Relaxed structures: P63/mmc Al5C3N(0001) on P21/c SrBiO3(011)

6 cells of Al5C3N(0001) on 1 of SrBiO3(011), with [1-100] along [100]; the film is strained by +4.9% and +3.2% in the plane and −1.6% along its normal. The learned potential PET-MAD placed the film on the substrate, for up to three pairs of terminations. DFT then relaxed up to 6 Å on each side of the interface, with the rest of the substrate held and the rest of the film rigid, and the same atoms of each slab alone.

The interface (60 Al, 20 Bi, 36 C, 12 N, 60 O and 20 Sr atoms), relaxed in r2SCAN+rVV10:
208
Lattice="5.9366 0 0 0 10.4571 0 0 0 57.6" pbc="T T F"
Bi 2.872 5.612 6.573
O 4.181 4.187 7.28
Sr 3.034 1.825 7.613
O 3.545 7.275 7.58
O 0.677 2.35 7.806
O 1.294 9.561 7.812
O 4.265 10.219 7.807
O 1.332 5.378 7.959
Sr 5.91 7.576 8.061
Bi 5.843 3.9 8.836
Bi 2.956 9.067 8.845
Sr 5.903 0.493 9.565
O 4.305 2.64 9.582
O 5.212 5.641 9.768
O 1.847 7.745 10.082
O 4.66 8.673 10.093
O 2.425 0.219 10.191
Sr 2.804 5.452 10.338
O 1.183 3.47 10.47
Bi 3.003 2.057 11.336
Bi 5.913 7.309 11.392
O 4.83 0.921 12.098
Sr 3.046 9.216 12.32
O 3.585 4.031 12.419
O 1.25 5.849 12.603
O 4.075 6.943 12.67
Sr 0.078 3.624 12.822
O 0.617 8.961 12.833
O 1.718 1.33 13.114
Bi 0 0.29 13.808
Bi 2.968 5.519 13.808
O 4.218 9.708 14.501
O 5.32 2.077 14.782
Sr 5.859 7.413 14.793
O 1.862 4.094 14.945
O 4.687 5.188 15.012
O 2.352 7.007 15.196
Sr 2.891 1.822 15.296
O 1.107 10.117 15.518
Bi 0 3.728 16.289
Bi 2.968 8.956 16.289
O 4.83 7.796 17.06
Sr 3.046 5.633 17.282
O 3.585 0.449 17.381
O 1.25 2.267 17.565
O 4.075 3.361 17.633
Sr 0.078 0.042 17.785
O 0.617 5.378 17.795
O 1.718 8.204 18.077
Bi 2.968 1.936 18.77
Bi 0 7.165 18.77
O 4.218 6.125 19.463
O 5.32 8.952 19.745
Sr 5.859 3.831 19.756
O 1.862 0.512 19.907
O 4.687 1.606 19.975
O 2.352 3.424 20.159
Sr 2.891 8.697 20.258
O 1.107 6.534 20.48
Bi 0 0.145 21.252
Bi 2.968 5.374 21.252
O 4.83 4.213 22.023
Sr 3.046 2.051 22.245
O 3.585 7.323 22.344
O 1.25 9.142 22.528
O 4.075 10.235 22.596
Sr 0.078 6.916 22.748
O 0.617 1.796 22.758
O 1.718 4.622 23.04
Bi 0 3.583 23.733
Bi 2.968 8.811 23.733
O 4.218 2.543 24.426
Sr 5.859 0.248 24.718
O 5.32 5.369 24.708
O 1.862 7.387 24.87
O 4.687 8.48 24.938
O 2.352 10.299 25.122
Sr 2.891 5.114 25.221
O 1.107 2.952 25.443
Bi 2.992 1.778 26.206
Bi 0.014 7.034 26.26
O 4.784 0.556 26.884
Sr 3.037 8.944 27.265
O 3.562 3.846 27.425
Sr 0.038 3.388 27.516
O 1.238 5.577 27.45
O 0.619 8.63 27.735
O 1.72 0.907 27.828
O 4.004 6.688 27.829
Bi 5.934 0.009 28.629
Bi 2.802 5.263 28.876
O 5.248 1.85 29.321
O 4.28 9.52 29.379
O 1.75 3.538 29.58
Sr 5.527 7.373 29.73
Sr 2.98 1.301 29.936
O 1.769 6.51 30.266
O 1.228 10.15 30.33
O 4.429 5.153 30.378
Bi 0.012 3.314 30.884
Al 1.62 6.699 32.096
Al 1.362 10.145 32.129
Al 4.35 5.176 32.268
Al 4.421 8.575 32.544
C 0.464 8.404 32.617
C 0.552 5 32.711
C 3.413 10.293 32.706
C 0.557 1.553 32.78
C 3.595 3.31 32.821
C 3.485 6.855 32.753
Al 4.466 1.5 32.881
Al 1.652 3.302 33.108
Al 0.543 8.45 34.537
Al 0.42 5.26 34.6
Al 3.446 6.814 34.642
Al 3.347 10.139 34.623
Al 0.589 1.398 34.715
Al 3.713 3.392 34.742
C 4.571 1.559 35.629
C 1.625 3.26 35.575
C 4.459 8.525 35.647
C 4.533 5.087 35.684
C 1.499 6.782 35.654
C 1.514 10.197 35.651
Al 2.629 1.575 36.613
Al 5.628 3.296 36.624
Al 2.527 5.047 36.611
Al 5.473 6.808 36.635
Al 2.488 8.512 36.631
Al 5.48 10.204 36.612
C 2.546 1.548 38.534
C 5.515 3.291 38.534
C 2.547 5.034 38.534
C 5.515 6.776 38.534
C 2.546 8.519 38.534
C 5.515 10.262 38.534
Al 4.537 1.548 38.799
Al 1.569 3.291 38.799
Al 4.537 5.034 38.799
Al 1.569 6.777 38.799
Al 4.537 8.519 38.799
Al 1.569 10.262 38.799
Al 2.55 1.549 40.749
N 4.539 1.548 40.747
N 1.57 3.291 40.747
Al 5.519 3.291 40.749
Al 2.55 5.034 40.749
N 4.539 5.034 40.747
N 1.57 6.777 40.747
Al 5.519 6.777 40.749
Al 2.55 8.52 40.749
N 4.539 8.519 40.747
N 1.57 10.262 40.747
Al 5.519 10.263 40.749
Al 4.539 1.548 42.695
Al 1.571 3.291 42.695
Al 4.539 5.033 42.695
Al 1.571 6.776 42.695
Al 4.539 8.519 42.695
Al 1.571 10.262 42.695
C 2.548 1.547 42.96
C 5.517 3.29 42.96
C 2.548 5.033 42.96
C 5.517 6.776 42.96
C 2.548 8.519 42.96
C 5.517 10.262 42.96
Al 2.557 1.548 44.875
Al 5.526 3.291 44.875
Al 2.557 5.034 44.875
Al 5.526 6.777 44.875
Al 2.557 8.52 44.875
Al 5.526 10.263 44.875
C 4.525 1.548 45.854
C 1.557 3.291 45.854
C 4.525 5.034 45.854
C 1.557 6.777 45.854
C 4.525 8.52 45.854
C 1.557 10.262 45.854
Al 0.551 1.548 46.833
Al 3.519 3.291 46.833
Al 0.551 5.034 46.833
Al 3.519 6.777 46.833
Al 0.551 8.52 46.833
Al 3.519 10.262 46.833
C 0.555 1.544 48.744
C 3.524 3.287 48.744
C 0.555 5.029 48.744
C 3.523 6.772 48.744
C 0.555 8.515 48.744
C 3.523 10.258 48.744
Al 4.5 1.545 49.045
Al 1.532 3.288 49.045
Al 4.5 5.03 49.045
Al 1.532 6.773 49.045
Al 4.5 8.516 49.045
Al 1.532 10.259 49.045
Al 0.555 1.545 50.891
Al 3.523 3.288 50.891
Al 0.555 5.031 50.891
Al 3.523 6.774 50.891
Al 0.554 8.517 50.891
Al 3.523 10.26 50.891
N 4.506 1.545 51.034
N 1.538 3.287 51.034
N 4.506 5.03 51.034
N 1.538 6.773 51.034
N 4.506 8.516 51.034
N 1.537 10.259 51.034

The strained slab of P63/mmc Al5C3N(0001) alone (60 Al, 36 C and 12 N atoms), relaxed in r2SCAN+rVV10:
108
Lattice="5.9366 0 0 0 10.4571 0 0 0 32" pbc="T T F"
Al 4.503 1.536 6.747
Al 1.535 3.279 6.746
Al 4.504 5.021 6.747
Al 1.535 6.764 6.747
Al 4.503 8.507 6.746
Al 1.535 10.25 6.747
C 0.556 1.536 6.927
C 3.525 3.279 6.927
C 0.556 5.022 6.927
C 3.525 6.764 6.927
C 0.556 8.507 6.927
C 3.525 10.25 6.927
Al 0.547 1.536 8.864
Al 3.516 3.279 8.864
Al 0.547 5.022 8.864
Al 3.515 6.765 8.864
Al 0.547 8.508 8.864
Al 3.515 10.251 8.864
C 4.521 1.536 9.857
C 1.552 3.28 9.856
C 4.521 5.022 9.856
C 1.552 6.765 9.857
C 4.521 8.508 9.856
C 1.552 10.251 9.856
Al 2.558 1.537 10.838
Al 5.527 3.28 10.838
Al 2.558 5.022 10.838
Al 5.527 6.765 10.838
Al 2.559 8.508 10.838
Al 5.527 10.251 10.838
C 2.55 1.538 12.75
C 5.519 3.281 12.75
C 2.55 5.023 12.75
C 5.519 6.766 12.75
C 2.55 8.509 12.75
C 5.519 10.252 12.75
Al 4.541 1.538 13.015
Al 1.573 3.281 13.015
Al 4.541 5.024 13.015
Al 1.573 6.766 13.015
Al 4.541 8.509 13.015
Al 1.573 10.252 13.015
Al 2.554 1.538 14.964
N 4.543 1.538 14.963
N 1.574 3.281 14.963
Al 5.523 3.281 14.964
Al 2.554 5.024 14.964
N 4.543 5.024 14.963
N 1.574 6.766 14.963
Al 5.523 6.767 14.964
Al 2.554 8.51 14.964
N 4.543 8.509 14.963
N 1.574 10.252 14.963
Al 5.523 10.253 14.964
Al 4.543 1.538 16.911
Al 1.575 3.28 16.911
Al 4.543 5.023 16.911
Al 1.575 6.766 16.911
Al 4.543 8.509 16.911
Al 1.575 10.252 16.911
C 2.552 1.537 17.176
C 5.521 3.28 17.176
C 2.552 5.023 17.176
C 5.521 6.766 17.176
C 2.552 8.509 17.176
C 5.521 10.252 17.176
Al 2.561 1.538 19.091
Al 5.53 3.281 19.091
Al 2.561 5.024 19.091
Al 5.53 6.767 19.091
Al 2.561 8.51 19.091
Al 5.53 10.252 19.091
C 4.529 1.538 20.07
C 1.561 3.281 20.07
C 4.529 5.024 20.07
C 1.561 6.767 20.07
C 4.529 8.509 20.07
C 1.561 10.252 20.07
Al 0.555 1.538 21.049
Al 3.523 3.281 21.049
Al 0.555 5.024 21.049
Al 3.523 6.767 21.049
Al 0.555 8.51 21.049
Al 3.523 10.252 21.049
C 0.559 1.534 22.96
C 3.528 3.277 22.96
C 0.559 5.019 22.96
C 3.527 6.762 22.96
C 0.559 8.505 22.96
C 3.527 10.248 22.96
Al 4.504 1.535 23.261
Al 1.536 3.277 23.261
Al 4.504 5.02 23.261
Al 1.536 6.763 23.261
Al 4.504 8.506 23.261
Al 1.536 10.249 23.261
Al 0.559 1.535 25.107
Al 3.527 3.278 25.107
Al 0.559 5.021 25.107
Al 3.527 6.764 25.107
Al 0.559 8.507 25.107
Al 3.527 10.249 25.107
N 4.51 1.534 25.25
N 1.542 3.277 25.25
N 4.51 5.02 25.25
N 1.541 6.763 25.25
N 4.51 8.506 25.25
N 1.541 10.249 25.25

The interface (60 Al, 20 Bi, 36 C, 12 N, 60 O and 20 Sr atoms), relaxed in r2SCAN+rVV10:
208
Lattice="5.9366 0 0 0 10.4571 0 0 0 60.48" pbc="T T F"
Bi 2.872 5.612 7.874
O 4.181 4.187 8.581
Sr 3.034 1.825 8.914
O 3.545 7.275 8.881
O 0.677 2.35 9.107
O 1.294 9.561 9.113
O 4.265 10.219 9.108
O 1.332 5.378 9.26
Sr 5.91 7.576 9.362
Bi 5.843 3.9 10.137
Bi 2.956 9.067 10.146
Sr 5.903 0.493 10.866
O 4.305 2.64 10.883
O 5.212 5.641 11.069
O 1.847 7.745 11.383
O 4.66 8.673 11.394
O 2.425 0.219 11.492
Sr 2.804 5.452 11.639
O 1.183 3.47 11.771
Bi 3.003 2.057 12.637
Bi 5.913 7.309 12.693
O 4.83 0.921 13.399
Sr 3.046 9.216 13.62
O 3.585 4.031 13.72
O 1.25 5.849 13.904
O 4.075 6.943 13.971
Sr 0.078 3.624 14.123
O 0.617 8.961 14.134
O 1.718 1.33 14.415
Bi 0 0.29 15.109
Bi 2.968 5.519 15.109
O 4.218 9.708 15.802
O 5.32 2.077 16.083
Sr 5.859 7.413 16.094
O 1.862 4.094 16.246
O 4.687 5.188 16.313
O 2.352 7.007 16.497
Sr 2.891 1.822 16.597
O 1.107 10.117 16.819
Bi 0 3.728 17.59
Bi 2.968 8.956 17.59
O 4.83 7.796 18.361
Sr 3.046 5.633 18.583
O 3.585 0.449 18.682
O 1.25 2.267 18.866
O 4.075 3.361 18.934
Sr 0.078 0.042 19.086
O 0.617 5.378 19.096
O 1.718 8.204 19.378
Bi 2.968 1.936 20.071
Bi 0 7.165 20.071
O 4.218 6.125 20.764
O 5.32 8.952 21.046
Sr 5.859 3.831 21.056
O 1.862 0.512 21.208
O 4.687 1.606 21.276
O 2.352 3.424 21.46
Sr 2.891 8.697 21.559
O 1.107 6.534 21.781
Bi 0 0.145 22.553
Bi 2.968 5.374 22.553
O 4.83 4.213 23.324
Sr 3.046 2.051 23.546
O 3.585 7.323 23.645
O 1.25 9.142 23.829
O 4.075 10.235 23.897
Sr 0.078 6.916 24.049
O 0.617 1.796 24.059
O 1.718 4.622 24.341
Bi 0 3.583 25.034
Bi 2.968 8.811 25.034
O 4.218 2.543 25.727
Sr 5.859 0.248 26.019
O 5.32 5.369 26.009
O 1.862 7.387 26.171
O 4.687 8.48 26.239
O 2.352 10.299 26.423
Sr 2.891 5.114 26.522
O 1.107 2.952 26.744
Bi 2.99 1.789 27.514
Bi 0.013 7.051 27.568
O 4.863 0.608 28.227
O 3.503 3.818 28.596
Sr 3.068 8.966 28.555
Sr 5.909 3.426 28.787
O 1.233 5.595 28.786
O 3.985 6.718 29.085
O 0.659 8.598 29.095
O 1.793 0.849 29.213
Bi 0.053 10.453 29.975
Bi 2.849 5.22 30.105
O 5.273 1.867 30.677
O 4.328 9.517 30.681
O 1.783 3.493 30.831
O 4.731 4.914 31.092
Sr 5.612 7.318 31.082
Sr 3.022 1.211 31.322
O 1.852 6.323 31.707
O 1.26 10.052 31.746
Bi 0.008 3.417 32.048
Al 1.796 6.484 33.526
Al 1.502 9.953 33.535
N 0.638 8.197 33.913
N 0.684 1.365 34.048
N 3.692 6.555 34.036
N 3.603 10.082 33.972
N 3.685 3.056 34.075
N 0.729 4.798 34.077
Al 4.609 8.31 34.231
Al 4.639 1.296 34.327
Al 4.613 4.873 34.34
Al 1.742 3.046 34.4
Al 0.745 8.252 35.919
Al 3.566 6.6 36.037
Al 3.526 10.021 35.985
Al 0.726 1.229 36.059
Al 0.74 4.897 36.071
Al 3.706 3.063 36.158
C 4.624 8.318 36.284
C 4.634 1.29 36.352
C 1.686 3.058 36.38
C 4.642 4.839 36.356
C 1.659 6.573 36.435
C 1.623 9.986 36.399
Al 4.667 8.315 38.215
Al 4.643 1.271 38.278
Al 1.66 3.06 38.297
Al 4.643 4.851 38.282
Al 1.672 6.579 38.315
Al 1.66 9.989 38.291
C 0.663 1.32 39.268
C 3.632 3.063 39.268
C 0.663 4.806 39.268
C 3.632 6.548 39.268
C 0.663 8.291 39.268
C 3.632 10.034 39.268
Al 2.63 1.32 40.248
Al 5.598 3.063 40.248
Al 2.63 4.806 40.248
Al 5.598 6.548 40.248
Al 2.63 8.291 40.248
Al 5.598 10.034 40.248
C 2.639 1.321 42.162
C 5.607 3.063 42.162
C 2.639 4.806 42.162
C 5.607 6.549 42.162
C 2.639 8.292 42.162
C 5.607 10.035 42.162
Al 0.647 1.321 42.429
Al 3.615 3.064 42.429
Al 0.647 4.807 42.429
Al 3.615 6.55 42.429
Al 0.647 8.292 42.429
Al 3.615 10.035 42.429
N 0.647 1.321 44.376
Al 2.635 1.321 44.377
N 3.615 3.064 44.376
Al 5.603 3.063 44.377
N 0.647 4.807 44.376
Al 2.635 4.806 44.377
N 3.615 6.55 44.376
Al 5.603 6.549 44.377
N 0.647 8.292 44.376
Al 2.635 8.292 44.377
N 3.615 10.035 44.376
Al 5.603 10.035 44.377
Al 0.646 1.321 46.325
Al 3.614 3.064 46.325
Al 0.646 4.807 46.325
Al 3.614 6.55 46.325
Al 0.646 8.292 46.325
Al 3.614 10.035 46.325
C 2.637 1.321 46.59
C 5.606 3.064 46.59
C 2.637 4.806 46.59
C 5.606 6.549 46.59
C 2.637 8.292 46.59
C 5.606 10.035 46.59
Al 2.632 1.316 48.504
Al 5.601 3.059 48.504
Al 2.632 4.802 48.504
Al 5.601 6.545 48.504
Al 2.632 8.288 48.504
Al 5.601 10.03 48.504
C 0.669 1.318 49.479
C 3.637 3.061 49.479
C 0.669 4.804 49.479
C 3.637 6.546 49.479
C 0.668 8.289 49.479
C 3.637 10.032 49.479
Al 4.639 1.317 50.463
Al 1.67 3.06 50.463
Al 4.639 4.803 50.463
Al 1.67 6.546 50.463
Al 4.639 8.289 50.463
Al 1.67 10.031 50.463
C 4.636 1.318 52.405
C 1.668 3.061 52.405
C 4.636 4.803 52.405
C 1.668 6.546 52.405
C 4.636 8.289 52.405
C 1.668 10.032 52.405
Al 0.689 1.318 52.59
Al 3.657 3.061 52.59
Al 0.689 4.803 52.59
Al 3.657 6.546 52.59
Al 0.689 8.289 52.59
Al 3.657 10.032 52.59

The strained slab of P63/mmc Al5C3N(0001) alone (60 Al, 36 C and 12 N atoms), relaxed in r2SCAN+rVV10:
108
Lattice="5.9366 0 0 0 10.4571 0 0 0 32" pbc="T T F"
N 0.669 1.336 6.759
N 3.637 3.079 6.759
N 0.669 4.822 6.758
N 3.637 6.565 6.759
N 0.669 8.307 6.758
N 3.637 10.05 6.759
Al 4.619 1.336 6.897
Al 1.651 3.079 6.897
Al 4.619 4.822 6.897
Al 1.651 6.565 6.897
Al 4.619 8.308 6.897
Al 1.651 10.05 6.897
Al 0.669 1.336 8.74
Al 3.637 3.079 8.74
Al 0.669 4.822 8.74
Al 3.637 6.565 8.74
Al 0.669 8.307 8.74
Al 3.637 10.05 8.74
C 4.614 1.336 9.032
C 1.645 3.079 9.032
C 4.614 4.822 9.032
C 1.646 6.565 9.032
C 4.614 8.308 9.032
C 1.645 10.05 9.032
Al 4.622 1.337 10.942
Al 1.654 3.08 10.942
Al 4.622 4.822 10.942
Al 1.654 6.566 10.942
Al 4.622 8.308 10.942
Al 1.654 10.051 10.942
C 0.646 1.338 11.928
C 3.615 3.08 11.928
C 0.646 4.823 11.928
C 3.615 6.566 11.928
C 0.646 8.309 11.928
C 3.615 10.052 11.928
Al 2.613 1.337 12.909
Al 5.581 3.08 12.909
Al 2.613 4.823 12.909
Al 5.581 6.566 12.909
Al 2.613 8.309 12.909
Al 5.581 10.052 12.909
C 2.622 1.338 14.823
C 5.59 3.081 14.823
C 2.622 4.824 14.823
C 5.59 6.567 14.823
C 2.622 8.31 14.823
C 5.59 10.052 14.823
Al 0.63 1.339 15.089
Al 3.598 3.081 15.089
Al 0.63 4.824 15.089
Al 3.598 6.567 15.089
Al 0.63 8.31 15.089
Al 3.598 10.053 15.089
N 0.63 1.339 17.037
Al 2.618 1.338 17.038
N 3.598 3.081 17.037
Al 5.586 3.081 17.038
N 0.63 4.824 17.037
Al 2.618 4.824 17.038
N 3.598 6.567 17.037
Al 5.586 6.567 17.038
N 0.63 8.31 17.037
Al 2.618 8.31 17.038
N 3.598 10.053 17.037
Al 5.586 10.053 17.038
Al 0.629 1.339 18.986
Al 3.597 3.081 18.986
Al 0.629 4.824 18.986
Al 3.597 6.567 18.986
Al 0.629 8.31 18.986
Al 3.597 10.053 18.986
C 2.62 1.338 19.251
C 5.589 3.081 19.251
C 2.62 4.824 19.251
C 5.589 6.567 19.251
C 2.62 8.31 19.251
C 5.589 10.053 19.251
Al 2.615 1.334 21.165
Al 5.584 3.077 21.165
Al 2.615 4.819 21.165
Al 5.584 6.562 21.165
Al 2.615 8.305 21.165
Al 5.583 10.048 21.165
C 0.652 1.335 22.139
C 3.62 3.078 22.139
C 0.652 4.821 22.139
C 3.62 6.564 22.139
C 0.651 8.307 22.139
C 3.62 10.05 22.139
Al 4.622 1.335 23.124
Al 1.653 3.078 23.124
Al 4.622 4.821 23.124
Al 1.653 6.563 23.124
Al 4.622 8.306 23.124
Al 1.653 10.049 23.124
C 4.619 1.335 25.065
C 1.651 3.078 25.065
C 4.619 4.821 25.065
C 1.651 6.564 25.065
C 4.619 8.307 25.065
C 1.651 10.05 25.065
Al 0.672 1.335 25.251
Al 3.64 3.078 25.251
Al 0.672 4.821 25.251
Al 3.64 6.564 25.251
Al 0.672 8.307 25.251
Al 3.64 10.05 25.251
